Relaxed structures from a DFT study of the aqueous cleavage of the Si-Si bond of SiH(SiH3)2-SiH3 (a cluster model of silicon) by HO2⁻ (keeping its O-O bond); 3 further explicit waters

They can include metastable forms and fragments. Learned potentials proposed many of the starting structures.

The reactants' complex (17 H, 5 O and 4 Si atoms, charge -1, singlet), relaxed in B3LYP-D4 in a continuum of water:
26
pbc="F F F"
Si 1.781 0.874 -1.969
Si -0.555 0.732 -1.952
Si -1.266 -1.45 -1.484
Si -1.503 2.26 -0.459
O 0.535 0.456 0.824
O 1.281 1.444 1.606
O 2.06 -1.628 1.091
O -1.244 -0.351 2.518
O 0.099 -2.794 2.712
H 2.278 1.982 -1.115
H 2.417 -0.398 -1.542
H 2.268 1.147 -3.354
H -1.065 1.027 -3.329
H -0.766 -1.938 -0.177
H -0.788 -2.386 -2.54
H -2.754 -1.518 -1.465
H -2.328 1.597 0.581
H -2.407 3.202 -1.183
H -0.475 3.109 0.202
H 1.05 2.279 1.164
H 1.481 -0.804 0.935
H 2.218 -1.993 0.208
H -0.575 -0.004 1.825
H -2.101 -0.33 2.07
H 0.842 -2.516 2.129
H -0.483 -2 2.704

The products' complex (17 H, 5 O and 4 Si atoms, charge -1, singlet), relaxed in B3LYP-D4 in a continuum of water:
26
pbc="F F F"
Si -1.846 -1.246 -2.197
Si -0.873 0.893 -2.134
Si -2.035 2.325 -0.676
Si -0.571 -0.435 2.694
O 0.752 0.822 -1.724
O 0.608 0.287 -0.343
O 3.694 -1.225 1.035
O 2.591 1.367 0.948
O 1.528 -2.136 -0.523
H -2.104 -1.783 -0.836
H -0.978 -2.21 -2.927
H -3.151 -1.173 -2.912
H -0.862 1.464 -3.515
H -3.172 2.98 -1.382
H -1.132 3.395 -0.168
H -2.594 1.591 0.489
H 0.72 -1.107 2.419
H -1.009 -0.783 4.071
H -1.598 -0.897 1.733
H 3.39 -0.291 1.09
H -0.409 1.035 2.601
H 2.981 -1.657 0.513
H 1.785 0.992 0.457
H 2.243 1.7 1.788
H 0.916 -2.706 -0.035
H 1.125 -1.204 -0.463

An intermediate (17 H, 5 O and 4 Si atoms, charge -1, singlet), relaxed in B3LYP-D4 in a continuum of water:
26
pbc="F F F"
Si -2.209 -1.784 -0.918
Si 0.073 -1.325 -0.665
Si 1.073 -1.473 1.459
Si 1.383 -0.801 -2.533
O -0.277 0.592 -0.244
O -0.914 1.312 -1.338
O -1.699 1.367 1.917
O 1.883 2.104 0.308
O 0.464 3.085 2.547
H -2.483 -2.444 -2.228
H -2.651 -2.745 0.135
H -3.129 -0.61 -0.83
H 0.393 -2.855 -0.876
H 0.375 -2.528 2.249
H 2.484 -1.932 1.298
H 1.112 -0.253 2.313
H 0.8 -1.401 -3.771
H 1.609 0.644 -2.819
H 2.734 -1.42 -2.378
H -1.862 1.215 -1.135
H -1.196 1.019 1.132
H -1.76 0.616 2.526
H 1.985 2.736 -0.419
H 1.106 1.537 0.049
H -0.33 2.519 2.43
H 1.035 2.826 1.79

An intermediate (17 H, 5 O and 4 Si atoms, charge -1, singlet), relaxed in B3LYP-D4 in a continuum of water:
26
pbc="F F F"
Si 1.067 -3.332 -0.537
Si -0.872 -2.048 -0.183
Si -1.798 -1.277 -2.2
Si -1.038 2.384 -1.054
O -0.288 -0.777 0.789
O -1.388 0.123 1.125
O 1.958 0.734 0.076
O -0.276 1.405 3.404
O 2.163 2.309 2.319
H 2.044 -2.568 -1.355
H 0.686 -4.568 -1.271
H 1.701 -3.708 0.753
H -1.884 -2.808 0.598
H -0.828 -0.413 -2.917
H -2.072 -2.477 -3.041
H -3.071 -0.543 -1.998
H -1.835 2.493 -2.342
H -1.092 3.844 -0.628
H 0.361 2.402 -1.67
H -1.309 0.891 0.382
H 1.201 0.168 0.344
H 1.577 1.309 -0.611
H 0.587 1.73 3.061
H -0.691 0.963 2.634
H 2.16 1.752 1.501
H 2.937 2.013 2.821
